Tetragonal Li2InBS4 from first principles

Li2InBS4 was built from Cu2InBS4 (I-4; itself a constructed crystal) by replacing Cu by Li.

Our DFT code relaxed the cell in HSE06, with our DFT code's soft PAW datasets, plane waves to 420 eV, Gaussian smearing of 0.1 eV. A copy was also relaxed with r2SCAN (our DFT code) and the machine-learned potential PET-OMat-S.

Computing times, on virtual CPUs of a shared AMD EPYC server
Method | k-points | One run
HSE06 (our DFT code) | 10×10×10 | 45 s on 12 CPUs
HSE06 (VASP) | 3×3×3 | not given
r2SCAN (our DFT code) | 11×11×11 | 3.9 min on 1 CPU
mTASK (VASP) | 11×11×11 | not given
DD-r2SCANH (our DFT code) | 6×6×6 | 1.8 min on 4 CPUs
PET-OMat-S | n/a | under 1 s on 1 CPU
One run is the wall time to compute the 8-atom cell from scratch, at fixed geometry with those k-points, plus any analysis of its bands, orbitals and charges, which differs between methods. One run of DD-r2SCANH (our DFT code) leaves out the run for its permittivity. Semilocal runs correct the energies, forces and stresses of HSE06 (VASP) for a coarse k-mesh, and a single run's time leaves them out.

The formation energy's elemental references include the S8 molecule.

Property | Method and value
Band gap (eV) | HSE06 gives 4.14, r2SCAN gives 3.51
Formation energy (eV/atom) | HSE06 gives −0.959, r2SCAN gives −1.019, PET-OMat-S gives −0.860
Volume per atom (Å³) | HSE06 gives 18.71, r2SCAN gives 18.82, PET-OMat-S gives 19.10
Bulk modulus (GPa) | PET-OMat-S gives 48
Harmonic-mean electron mass (m_e) | r2SCAN gives 0.439

In HSE06 the gap is direct; the valence edge is mainly S p; the conduction edge is mainly In s, S p and S s.

At 0 K, PBEsol in our DFT code finds no imaginary vibration at the zone centre, though PET-OMat-S finds it unstable, with imaginary vibration in a supercell of 64 atoms (down to 53i cm⁻¹).

The crystal is tetragonal (I-4). Its primitive cell in JSON:
{"lattice_angstrom": [[-2.7567, 2.7567, 4.9253], [2.7567, -2.7567, 4.9253], [2.7567, 2.7567, -4.9253]], "species": ["B", "S", "S", "S", "S", "Li", "Li", "In"], "fractional": [[0.75, 0.25, 0.5], [0.6578, 0.1432, 0.085], [0.8568, 0.9418, 0.5146], [0.0582, 0.5728, 0.915], [0.4272, 0.3422, 0.4854], [0.0, 0.0, 0.0], [0.25, 0.75, 0.5], [0.5, 0.5, 0.0]]}